Relaxed surfaces of LiC6 (P6/mmm)

Miller indices refer to the conventional cell with roughly a = 4.3 Å, c = 3.7 Å. A slab's termination, or an adsorbate's site, needn't be the most stable one. Unless it was free, the lattice is the bulk crystal's, which may come from another functional.

A (0001) slab (48 C and 8 Li atoms), relaxed in r2SCAN:
56
Lattice="4.3062 0 0 0 7.4586 0 0 0 28.7841" pbc="T T F"
Li 0 0 7.122
C 1.436 2.493 8.849
C 2.87 2.493 8.849
C 1.436 4.966 8.849
C 2.87 4.966 8.849
C 1.439 0 8.852
C 2.868 0 8.852
C 0.719 1.251 8.863
C 3.588 1.251 8.863
C 0.72 3.729 8.852
C 3.586 3.729 8.852
C 0.719 6.208 8.863
C 3.588 6.208 8.863
Li 0 0 10.713
Li 2.153 3.729 10.699
C 1.436 0 12.545
C 2.87 0 12.545
C 0.718 1.244 12.544
C 3.588 1.244 12.544
C 1.435 2.485 12.544
C 2.871 2.485 12.544
C 0.717 3.729 12.543
C 3.59 3.729 12.543
C 1.435 4.973 12.544
C 2.871 4.973 12.544
C 0.718 6.214 12.544
C 3.588 6.214 12.544
Li 0 0 14.394
Li 2.153 3.729 14.39
C 1.436 0 16.241
C 2.87 0 16.241
C 0.718 1.244 16.24
C 3.588 1.244 16.24
C 1.435 2.485 16.24
C 2.872 2.485 16.24
C 0.717 3.729 16.24
C 3.589 3.729 16.24
C 1.435 4.974 16.24
C 2.872 4.974 16.24
C 0.718 6.215 16.24
C 3.588 6.215 16.24
Li 0 0 18.085
Li 2.153 3.729 18.072
C 1.433 0 19.932
C 2.873 0 19.932
C 0.717 1.236 19.935
C 3.589 1.236 19.935
C 1.435 2.478 19.921
C 2.872 2.478 19.921
C 0.715 3.729 19.932
C 3.592 3.729 19.932
C 1.435 4.98 19.921
C 2.872 4.98 19.921
C 0.717 6.222 19.935
C 3.589 6.222 19.935
Li 2.153 3.729 21.662

A (11-23) slab (60 C and 10 Li atoms), relaxed in r2SCAN:
70
Lattice="7.4586 0 0 3.7293 7.4346 0 0 0 24.011" pbc="T T F"
Li 4.856 7.163 6.14
C 3.715 5.844 7.018
Li 3.844 0.078 7.092
C 6.209 5.886 7.106
C 8.687 5.896 7.125
C 4.961 5.2 7.365
C 7.449 5.231 7.421
C 9.928 5.219 7.36
C 2.473 3.915 8.029
C 4.963 3.903 8.035
C 7.443 3.918 8.055
C 3.716 3.29 8.367
C 6.204 3.288 8.39
C 8.689 3.294 8.384
C 3.716 2.04 9.085
C 1.228 2.052 9.106
C 6.206 2.05 9.111
Li 3.695 5.575 9.181
C 2.472 1.437 9.461
C 4.96 1.436 9.462
C 7.447 1.451 9.477
C 2.476 0.213 10.204
C 4.956 0.214 10.206
C 7.447 0.226 10.222
Li 7.451 3.666 10.324
C 4.963 7.047 10.578
C 7.446 7.041 10.565
C 9.929 7.049 10.58
C 4.962 5.797 11.29
C 7.446 5.804 11.292
C 9.93 5.799 11.291
Li 3.716 1.781 11.422
C 3.716 5.178 11.638
C 6.202 5.183 11.639
C 8.69 5.183 11.64
C 3.716 3.928 12.345
C 6.202 3.924 12.344
C 8.69 3.924 12.343
Li 3.716 7.324 12.562
C 2.472 3.308 12.692
C 4.961 3.309 12.693
C 7.446 3.303 12.691
C 2.47 2.058 13.403
C 4.963 2.06 13.405
C 7.446 2.066 13.418
Li 7.451 5.44 13.66
C 3.717 1.446 13.761
C 1.227 1.458 13.777
C 6.205 1.459 13.779
C 1.231 0.236 14.52
C 3.717 0.221 14.506
C 6.201 0.235 14.521
Li 3.694 3.531 14.803
C 3.716 7.067 14.897
C 6.206 7.056 14.872
C 8.687 7.055 14.877
C 3.716 5.817 15.616
C 6.204 5.819 15.594
C 8.689 5.813 15.599
C 4.963 5.204 15.949
C 7.443 5.19 15.929
C 9.931 5.192 15.955
C 2.47 3.888 16.624
C 4.961 3.908 16.619
C 7.449 3.877 16.564
Li 7.573 1.596 16.897
C 6.209 3.222 16.879
C 8.687 3.212 16.859
C 3.715 3.263 16.966
Li 4.855 1.944 17.843

A (10-12) slab (42 C and 7 Li atoms), relaxed in r2SCAN:
49
Lattice="4.3062 0 0 0 8.3175 0 0 0 25.0639" pbc="T T F"
Li 0 8.214 6.466
C 1.465 6.852 7.006
C 2.842 6.852 7.006
C 0.728 5.726 7.52
C 3.578 5.726 7.52
C 1.434 4.618 8.069
C 2.872 4.618 8.069
C 0.715 3.509 8.635
C 3.592 3.509 8.635
Li 2.153 6.679 9.076
C 1.436 2.413 9.203
C 2.87 2.413 9.203
C 0.715 1.317 9.771
C 3.591 1.317 9.771
C 1.434 0.218 10.343
C 2.872 0.218 10.343
Li 0 3.301 10.843
C 0.717 7.421 10.892
C 3.59 7.421 10.892
C 1.435 6.305 11.44
C 2.871 6.305 11.44
C 0.721 5.194 11.99
C 3.586 5.194 11.99
C 1.435 4.073 12.532
C 2.871 4.073 12.532
Li 2.153 8.231 12.532
C 0.721 2.952 13.074
C 3.586 2.952 13.074
C 1.435 1.84 13.624
C 2.871 1.84 13.624
C 0.717 0.724 14.171
C 3.59 0.724 14.171
Li 0 4.844 14.221
C 1.434 7.927 14.721
C 2.872 7.927 14.721
C 0.715 6.828 15.292
C 3.591 6.828 15.292
C 1.436 5.732 15.861
C 2.87 5.732 15.861
Li 2.153 1.466 15.988
C 0.715 4.637 16.429
C 3.592 4.637 16.429
C 1.434 3.527 16.995
C 2.872 3.527 16.995
C 0.728 2.42 17.544
C 3.578 2.42 17.544
C 1.465 1.294 18.058
C 2.842 1.294 18.058
Li 0 8.249 18.598

A (0001) slab (24 C and 4 Li atoms), relaxed in r2SCAN with the first 14 atoms held:
28
Lattice="4.3062 0 0 -2.1531 3.7293 0 0 0 26.9436" pbc="T T F"
Li 0 0 10.711
C 1.437 0 12.552
C 2.87 0 12.552
C -0.718 1.244 12.552
C 0.718 1.244 12.552
C -1.435 2.485 12.552
C 1.435 2.485 12.552
Li 0 0 14.392
C 1.437 0 16.233
C 2.87 0 16.233
C -0.718 1.244 16.233
C 0.718 1.244 16.233
C -1.435 2.485 16.233
C 1.435 2.485 16.233
Li 0 0 7.058
C 1.437 0 8.882
C 2.869 0 8.882
C -0.718 1.244 8.882
C 0.718 1.244 8.882
C -1.435 2.485 8.882
C 1.435 2.485 8.882
Li 0 0 18.084
C 1.435 0 19.952
C 2.871 0 19.952
C -0.718 1.243 19.952
C 0.718 1.243 19.952
C -1.436 2.487 19.952
C 1.436 2.487 19.952

A (10-13) slab (54 C and 9 Li atoms), relaxed in r2SCAN with the first 24 atoms held:
63
Lattice="4.3062 0 0 2.1531 11.778 0 0 0 24.356" pbc="T T F"
C 3.588 7.629 10.333
C 5.025 7.629 10.333
Li 4.306 1.15 10.527
C 1.435 6.45 10.721
C 2.871 6.45 10.721
C 3.59 5.268 11.109
C 5.023 5.268 11.109
C 1.435 4.086 11.498
C 2.871 4.086 11.498
Li 4.306 9.386 11.692
C 0.718 2.907 11.886
C 3.588 2.907 11.886
C 1.437 1.726 12.275
C 2.87 1.726 12.275
C 0.718 0.544 12.664
C 3.588 0.544 12.664
Li 2.153 5.843 12.858
C 3.588 11.143 13.052
C 5.025 11.143 13.052
C 2.87 9.961 13.44
C 5.743 9.961 13.44
C 3.588 8.779 13.829
C 5.025 8.779 13.829
Li 4.306 2.301 14.023
Li 4.306 6.668 6.811
Li 2.153 11.774 7.09
C 1.462 5.253 7.172
C 2.844 5.253 7.172
C 3.575 4.073 7.543
C 5.037 4.073 7.543
C 1.436 2.904 7.943
C 2.871 2.904 7.943
C 0.715 1.727 8.361
C 3.591 1.727 8.361
C 1.441 0.547 8.756
C 2.865 0.547 8.756
Li 2.153 4.831 9.202
C 2.87 11.146 9.171
C 5.743 11.146 9.171
C 5.024 9.969 9.55
C 3.588 9.969 9.55
C 2.873 8.798 9.943
C 5.74 8.798 9.943
C 1.436 7.609 14.23
C 2.87 7.61 14.23
C 3.589 6.44 14.624
C 5.024 6.44 14.624
C 1.435 5.269 15.017
C 2.872 5.269 15.017
Li 4.307 10.456 15.33
C 3.59 4.097 15.408
C 5.023 4.097 15.408
C 1.436 2.926 15.802
C 2.871 2.926 15.802
C 0.714 1.761 16.2
C 3.592 1.761 16.2
C 1.434 0.584 16.604
C 2.872 0.584 16.604
C 2.881 11.19 16.996
C 5.732 11.19 16.996
C 3.618 10.009 17.36
C 4.994 10.009 17.36
Li 2.153 8.595 17.737

A (20-21) slab (42 C and 7 Li atoms), relaxed in r2SCAN with the first 17 atoms held:
49
Lattice="4.3062 0 0 2.1531 8.2527 0 0 0 25.1503" pbc="T T F"
Li 2.153 4.882 10.635
C 1.435 2.678 10.913
C 2.871 2.678 10.913
C 3.59 6.524 11.467
C 5.023 6.524 11.467
C 0.718 2.117 12.02
C 3.588 2.117 12.02
Li 2.153 8.166 12.298
C 2.871 5.962 12.577
C 5.741 5.962 12.577
C 1.437 1.555 13.13
C 2.87 1.555 13.13
C 3.588 5.401 13.684
C 5.025 5.401 13.684
Li 4.306 3.197 13.962
C 0.718 0.993 14.24
C 3.588 0.993 14.24
Li 2.153 2.855 6.667
Li 4.306 6.38 6.989
C 1.498 0.649 7.174
C 2.809 0.649 7.174
C 3.637 4.363 7.631
C 4.976 4.363 7.631
C 0.71 0.025 8.191
C 3.596 0.025 8.191
C 1.433 3.823 8.718
C 2.873 3.823 8.718
C 3.592 7.681 9.264
C 5.021 7.681 9.264
C 3.591 3.236 9.811
C 5.022 3.236 9.811
C 2.867 7.098 10.362
C 5.745 7.098 10.362
C 1.441 4.853 14.781
C 2.866 4.853 14.781
C 1.438 0.404 15.336
C 2.868 0.404 15.336
C 3.585 4.283 15.886
C 5.027 4.283 15.886
C 2.864 8.062 16.403
C 5.749 8.062 16.403
C 1.434 3.662 16.957
C 2.872 3.662 16.957
C 3.649 7.45 17.428
C 4.964 7.45 17.428
C 3.633 2.938 17.932
C 4.979 2.938 17.932
Li 4.306 5.407 18.054
Li 2.153 1.35 18.453

A (21-31) slab (48 C and 8 Li atoms), relaxed in r2SCAN:
56
Lattice="5.6651 0 0 -2.5182 7.9272 0 0 0 24.5929" pbc="T T F"
Li 0.591 6.415 6.372
Li 0.677 2.841 6.902
C 5.262 0.416 7.014
Li 2.859 4.811 7.25
C -1.184 6.5 7.257
C 4.418 1.222 7.443
C -2.168 7.35 7.734
C 0.596 4.853 7.771
C 2.259 3.1 8.24
C -0.511 5.657 8.209
C 3.871 1.315 8.74
C 1.209 3.966 8.709
C 2.832 2.205 9.148
C 3.03 7.4 9.131
C 4.513 0.36 9.586
C -0.952 5.63 9.592
C -2.021 6.478 10.031
C 0.737 3.882 10.073
C 2.397 2.11 10.514
C -0.338 4.711 10.502
C 4.067 0.295 10.954
C 1.339 2.953 10.96
C 2.999 1.164 11.397
C 3.188 6.4 11.392
Li -0.176 6.837 11.521
C -0.813 4.618 11.846
C 2.137 7.264 11.844
C 0.877 2.861 12.308
C 3.78 5.455 12.285
C 2.52 1.053 12.749
C -0.194 3.698 12.747
Li 4.834 1.48 13.072
C 1.47 1.917 13.201
C 1.659 7.152 13.196
C 3.108 0.095 13.639
C 3.318 5.364 13.633
C -0.67 3.606 14.091
C 2.26 6.207 14.079
C 3.92 4.435 14.52
C 1.013 1.839 14.562
C 2.663 0.03 15.006
C -0.056 2.687 15.001
C 1.825 6.111 15.444
C 1.628 0.916 15.462
C 3.448 4.35 15.884
C 0.786 7.002 15.853
C -0.497 2.659 16.383
C 2.399 5.217 16.353
C 4.061 3.463 16.822
C 1.16 0.967 16.859
C 0.239 7.094 17.15
C 0.176 1.816 17.336
Li 1.799 3.505 17.343
C -0.605 7.9 17.579
Li -1.685 5.476 17.691
Li 4.066 1.901 18.221

A (30-31) slab (54 C and 9 Li atoms), relaxed in r2SCAN with the first 28 atoms held:
63
Lattice="4.3062 0 0 2.1531 11.6558 0 0 0 24.0719" pbc="T T F"
C 1.435 0.949 9.973
C 2.871 0.949 9.973
C 3.588 4.833 9.975
C 5.025 4.833 9.975
C 2.87 8.719 9.974
C 5.743 8.719 9.974
Li 4.306 10.463 10.563
C 0.717 0.551 11.152
C 3.59 0.551 11.152
C 1.435 4.436 11.151
C 2.871 4.436 11.151
C 3.588 8.321 11.153
C 5.025 8.321 11.153
Li 2.153 2.294 11.741
C 1.435 0.152 12.331
C 2.871 0.152 12.331
C 3.59 4.038 12.33
C 5.023 4.038 12.33
C 2.871 7.924 12.329
C 5.741 7.924 12.329
Li 2.153 5.782 12.919
C 1.435 3.64 13.509
C 2.871 3.64 13.509
C 3.59 7.526 13.508
C 5.023 7.526 13.508
C 2.871 11.411 13.507
C 5.741 11.411 13.507
Li 2.153 9.269 14.097
Li 4.306 3.15 6.936
Li 4.306 7.771 6.896
Li 2.153 11.648 6.905
C 1.473 1.637 7.608
C 2.833 1.637 7.608
C 2.817 9.403 7.619
C 5.796 9.403 7.619
C 3.652 5.613 7.685
C 4.961 5.613 7.685
C 0.721 1.312 8.786
C 3.585 1.312 8.786
C 1.445 5.225 8.816
C 2.861 5.225 8.816
C 3.592 9.109 8.799
C 5.021 9.109 8.799
C 0.716 3.236 14.683
C 3.59 3.236 14.683
C 1.432 7.097 14.686
C 2.875 7.097 14.686
C 3.586 11.096 14.701
C 5.026 11.096 14.701
C 1.446 2.865 15.845
C 2.861 2.865 15.845
C 3.59 6.603 15.819
C 5.022 6.603 15.819
C 2.869 10.914 15.926
C 5.743 10.914 15.926
C 1.488 6.007 16.855
C 2.818 6.007 16.855
C 0.654 2.547 16.993
C 3.653 2.547 16.993
C 3.649 10.95 17.118
C 4.964 10.95 17.118
Li 4.306 4.639 17.806
Li 4.306 0.655 18.075

A (20-21) slab (84 C and 14 Li atoms), relaxed in r2SCAN:
98
Lattice="4.3062 0 0 0 16.5055 0 0 0 25.7039" pbc="T T F"
Li 0 3.309 6.72
Li 0 7.862 7.141
Li 2.153 15.795 7.077
C 1.479 1.728 7.299
C 2.827 1.728 7.299
Li 2.153 11.311 7.497
C 0.654 5.622 7.581
C 3.653 5.622 7.581
C 1.494 13.763 7.7
C 2.813 13.763 7.7
C 1.484 9.292 8.14
C 2.823 9.292 8.14
C 0.72 0.999 8.273
C 3.587 0.999 8.273
C 1.444 5.033 8.617
C 2.862 5.033 8.617
C 0.713 13.163 8.732
C 3.593 13.163 8.732
C 0.72 8.759 9.234
C 3.586 8.759 9.234
C 1.432 0.374 9.342
C 2.875 0.374 9.342
C 0.716 4.443 9.69
C 3.591 4.443 9.69
C 1.438 12.606 9.825
C 2.868 12.606 9.825
C 1.437 8.184 10.333
C 2.869 8.184 10.333
C 0.713 16.326 10.46
C 3.593 16.326 10.46
C 1.438 3.855 10.783
C 2.868 3.855 10.783
C 0.717 12.051 10.938
C 3.589 12.051 10.938
Li 2.153 1.572 11.142
Li 0 9.863 11.09
C 0.715 7.637 11.443
C 3.591 7.637 11.443
C 1.442 15.807 11.572
C 2.865 15.807 11.572
C 0.711 3.285 11.891
C 3.595 3.285 11.891
C 1.442 11.485 12.041
C 2.864 11.485 12.041
C 1.439 7.1 12.551
C 2.867 7.1 12.551
C 0.713 15.281 12.694
C 3.593 15.281 12.694
Li 2.153 4.913 12.789
Li 0 13.104 12.915
C 1.44 2.736 13.01
C 2.866 2.736 13.01
C 0.714 10.917 13.153
C 3.592 10.917 13.153
C 0.711 6.532 13.663
C 3.595 6.532 13.663
C 1.442 14.732 13.813
C 2.865 14.732 13.813
C 0.712 2.21 14.132
C 3.595 2.21 14.132
C 1.438 10.381 14.261
C 2.868 10.381 14.261
Li 2.153 8.154 14.614
Li 0 16.445 14.561
C 1.436 5.966 14.766
C 2.87 5.966 14.766
C 0.715 14.162 14.921
C 3.592 14.162 14.921
C 1.44 1.691 15.244
C 2.866 1.691 15.244
C 0.716 9.834 15.371
C 3.59 9.834 15.371
C 0.715 5.411 15.879
C 3.591 5.411 15.879
C 1.437 13.574 16.014
C 2.869 13.574 16.014
C 0.722 1.138 16.362
C 3.585 1.138 16.362
C 1.433 9.258 16.47
C 2.873 9.258 16.47
C 1.44 4.854 16.972
C 2.867 4.854 16.972
C 0.709 12.985 17.087
C 3.598 12.985 17.087
C 1.434 0.513 17.431
C 2.873 0.513 17.431
C 0.67 8.725 17.564
C 3.637 8.725 17.564
C 0.66 4.254 18.004
C 3.647 4.254 18.004
C 1.5 12.395 18.123
C 2.807 12.395 18.123
Li 0 6.707 18.207
C 0.674 16.289 18.405
C 3.632 16.289 18.405
Li 0 2.222 18.626
Li 2.153 10.155 18.563
Li 2.153 14.708 18.983
